Relaxed structures from a DFT study of Al(N(CH3)2)I adsorbed on Al-terminated Al3Ta(110)

They can include metastable forms and reference structures, such as a clean host or a free molecule. Learned potentials proposed many of the starting structures, and made any amorphous part.

A slab (Al67C2H6INTa18), relaxed in rev-vdW-DF2 with the first 48 atoms held:
95
Lattice="10.8783 0 0 -2.7196 12.8247 0 0 0 25" pbc="T T F"
Al 1.36 2.138 6
Al 4.079 2.138 6
Al 6.799 2.138 6
Al 9.518 2.138 6
Al -1.36 6.412 6
Al 1.36 6.412 6
Al 4.079 6.412 6
Al 6.799 6.412 6
Al -1.36 10.687 6
Al 1.36 10.687 6
Al 4.079 10.687 6
Al 6.799 10.687 6
Al 0 0 7.36
Ta 2.72 0 7.36
Al 5.439 0 7.36
Ta 8.159 0 7.36
Ta 0 4.275 7.36
Al 2.72 4.275 7.36
Ta 5.439 4.275 7.36
Al 8.159 4.275 7.36
Al 0 8.55 7.36
Ta 2.72 8.55 7.36
Al 5.439 8.55 7.36
Ta 8.159 8.55 7.36
Al 1.36 2.138 8.72
Al 4.079 2.138 8.72
Al 6.799 2.138 8.72
Al 9.518 2.138 8.72
Al -1.36 6.412 8.72
Al 1.36 6.412 8.72
Al 4.079 6.412 8.72
Al 6.799 6.412 8.72
Al -1.36 10.687 8.72
Al 1.36 10.687 8.72
Al 4.079 10.687 8.72
Al 6.799 10.687 8.72
Ta 0 0 10.079
Al 2.72 0 10.079
Ta 5.439 0 10.079
Al 8.159 0 10.079
Al 0 4.275 10.079
Ta 2.72 4.275 10.079
Al 5.439 4.275 10.079
Ta 8.159 4.275 10.079
Ta 0 8.55 10.079
Al 2.72 8.55 10.079
Ta 5.439 8.55 10.079
Al 8.159 8.55 10.079
Al 1.361 2.131 11.401
Al 4.081 2.133 11.411
Al 6.799 2.137 11.415
Al 9.519 2.14 11.412
Al -1.359 6.418 11.443
Al 1.357 6.405 11.394
Al 4.083 6.414 11.41
Al 6.802 6.419 11.394
Al -1.36 10.684 11.418
Al 1.359 10.69 11.414
Al 4.078 10.692 11.411
Al 6.797 10.688 11.415
Ta 2.724 0 12.789
Ta 0.01 4.27 12.799
Ta 5.443 4.275 12.778
Ta 8.145 8.544 12.793
Ta 2.717 8.56 12.779
Ta 5.438 12.821 12.788
Al 5.443 -0.001 13.007
Al 2.743 4.258 12.965
Al 8.156 4.314 12.976
Al -0.013 8.536 13.033
Al 5.425 8.566 12.994
Al -2.718 12.819 13.029
Al 4.098 2.133 14.048
Al 9.491 2.109 14.043
Al 1.417 6.45 13.995
Al 6.748 6.439 14.005
Al 1.393 2.109 14.052
Al 6.801 2.145 14.056
Al 4.08 6.411 14.055
Al -1.362 10.683 14.061
Al 1.355 10.688 14.052
Al 4.078 10.691 14.052
Al 6.802 10.681 14.055
Al 9.444 6.466 14.207
Al -0.005 4.451 15.416
N -1.192 5.82 16.138
H 8.012 4.502 16.155
H 0.332 7.246 16.566
C 8.47 5.282 16.785
H 7.725 6.083 16.943
C -0.583 6.837 17.023
H -1.287 7.672 17.186
I 1.206 3.236 17.331
H 8.718 4.842 17.767
H -0.32 6.398 18.001

A slab (Al67C2H6INTa18), relaxed in rev-vdW-DF2 with the first 48 atoms held:
95
Lattice="10.8783 0 0 -2.7196 12.8247 0 0 0 25" pbc="T T F"
Al 1.36 2.138 6
Al 4.079 2.138 6
Al 6.799 2.138 6
Al 9.518 2.138 6
Al -1.36 6.412 6
Al 1.36 6.412 6
Al 4.079 6.412 6
Al 6.799 6.412 6
Al -1.36 10.687 6
Al 1.36 10.687 6
Al 4.079 10.687 6
Al 6.799 10.687 6
Al 0 0 7.36
Ta 2.72 0 7.36
Al 5.439 0 7.36
Ta 8.159 0 7.36
Ta 0 4.275 7.36
Al 2.72 4.275 7.36
Ta 5.439 4.275 7.36
Al 8.159 4.275 7.36
Al 0 8.55 7.36
Ta 2.72 8.55 7.36
Al 5.439 8.55 7.36
Ta 8.159 8.55 7.36
Al 1.36 2.138 8.72
Al 4.079 2.138 8.72
Al 6.799 2.138 8.72
Al 9.518 2.138 8.72
Al -1.36 6.412 8.72
Al 1.36 6.412 8.72
Al 4.079 6.412 8.72
Al 6.799 6.412 8.72
Al -1.36 10.687 8.72
Al 1.36 10.687 8.72
Al 4.079 10.687 8.72
Al 6.799 10.687 8.72
Ta 0 0 10.079
Al 2.72 0 10.079
Ta 5.439 0 10.079
Al 8.159 0 10.079
Al 0 4.275 10.079
Ta 2.72 4.275 10.079
Al 5.439 4.275 10.079
Ta 8.159 4.275 10.079
Ta 0 8.55 10.079
Al 2.72 8.55 10.079
Ta 5.439 8.55 10.079
Al 8.159 8.55 10.079
Al 1.36 2.14 11.412
Al 4.078 2.137 11.415
Al 6.796 2.133 11.41
Al 9.518 2.131 11.402
Al -1.358 6.405 11.395
Al 1.358 6.418 11.445
Al 4.077 6.419 11.394
Al 6.797 6.414 11.411
Al -1.358 10.688 11.418
Al 1.361 10.685 11.416
Al 4.08 10.689 11.413
Al 6.799 10.691 11.412
Ta 8.153 -0.001 12.79
Ta -0.01 4.27 12.798
Ta 5.434 4.274 12.779
Ta 2.733 8.547 12.794
Ta 8.161 8.555 12.777
Ta 0.001 12.821 12.788
Al 2.722 4.314 12.976
Al 8.135 4.258 12.964
Al 0.011 8.534 13.032
Al 5.454 8.567 12.994
Al 2.715 12.822 13.01
Al 8.158 12.82 13.028
Al 1.386 2.11 14.043
Al 6.78 2.132 14.049
Al 4.129 6.44 14.006
Al 9.462 6.447 13.997
Al 4.079 2.145 14.056
Al 9.483 2.107 14.051
Al 6.797 6.409 14.055
Al -1.358 10.684 14.056
Al 1.361 10.68 14.058
Al 4.079 10.684 14.051
Al 6.801 10.693 14.057
Al 1.435 6.467 14.21
Al 0.004 4.447 15.416
N 1.192 5.814 16.141
H 2.869 4.5 16.153
H -0.337 7.232 16.577
C 2.407 5.273 16.788
H 3.149 6.075 16.956
C 0.581 6.826 17.031
H 1.283 7.663 17.195
I 9.671 3.229 17.331
H 2.156 4.823 17.765
H 0.322 6.383 18.008

A slab (Al67C2H6INTa18), relaxed in rev-vdW-DF2 with the first 48 atoms held:
95
Lattice="10.8783 0 0 -2.7196 12.8247 0 0 0 25" pbc="T T F"
Al 1.36 2.138 6
Al 4.079 2.138 6
Al 6.799 2.138 6
Al 9.518 2.138 6
Al -1.36 6.412 6
Al 1.36 6.412 6
Al 4.079 6.412 6
Al 6.799 6.412 6
Al -1.36 10.687 6
Al 1.36 10.687 6
Al 4.079 10.687 6
Al 6.799 10.687 6
Al 0 0 7.36
Ta 2.72 0 7.36
Al 5.439 0 7.36
Ta 8.159 0 7.36
Ta 0 4.275 7.36
Al 2.72 4.275 7.36
Ta 5.439 4.275 7.36
Al 8.159 4.275 7.36
Al 0 8.55 7.36
Ta 2.72 8.55 7.36
Al 5.439 8.55 7.36
Ta 8.159 8.55 7.36
Al 1.36 2.138 8.72
Al 4.079 2.138 8.72
Al 6.799 2.138 8.72
Al 9.518 2.138 8.72
Al -1.36 6.412 8.72
Al 1.36 6.412 8.72
Al 4.079 6.412 8.72
Al 6.799 6.412 8.72
Al -1.36 10.687 8.72
Al 1.36 10.687 8.72
Al 4.079 10.687 8.72
Al 6.799 10.687 8.72
Ta 0 0 10.079
Al 2.72 0 10.079
Ta 5.439 0 10.079
Al 8.159 0 10.079
Al 0 4.275 10.079
Ta 2.72 4.275 10.079
Al 5.439 4.275 10.079
Ta 8.159 4.275 10.079
Ta 0 8.55 10.079
Al 2.72 8.55 10.079
Ta 5.439 8.55 10.079
Al 8.159 8.55 10.079
Al 1.357 2.134 11.406
Al 6.801 2.141 11.387
Al 9.521 2.135 11.406
Al -1.355 6.418 11.412
Al 1.365 6.41 11.417
Al 4.079 6.404 11.42
Al 6.8 6.41 11.418
Al -1.365 10.689 11.413
Al 1.355 10.688 11.438
Al 4.076 10.684 11.422
Al 6.796 10.687 11.415
Al 4.064 2.153 11.45
Ta 2.696 0.004 12.764
Al 5.401 0.049 12.787
Ta 0.008 4.279 12.788
Ta 5.446 4.252 12.798
Ta 2.723 8.545 12.784
Ta 8.164 8.546 12.789
Ta 5.425 12.814 12.813
Al 2.732 4.245 13.05
Al 8.176 4.302 12.987
Al 0.007 8.55 13.014
Al 5.45 8.518 13
Al 8.145 12.814 13.019
Al 1.349 2.12 14.029
Al 6.841 2.186 13.989
Al 9.543 2.15 14.044
Al -1.356 10.688 14.048
Al -1.354 6.415 14.057
Al 1.374 6.41 14.056
Al 4.083 6.398 14.068
Al 6.798 6.399 14.062
Al 4.079 10.621 14.088
Al 1.398 10.71 14.12
Al 6.817 10.672 14.061
Al 4.085 2.072 14.246
Al 3.005 12.775 15.415
N 4.476 1.346 16.109
H 2.8 0.034 16.195
H 5.982 2.806 16.523
C 3.32 0.762 16.833
C 5.111 2.34 17.01
H 2.602 1.557 17.107
H 4.39 3.14 17.25
I 4.305 11.999 17.523
H 3.658 0.264 17.757
H 5.445 1.863 17.945
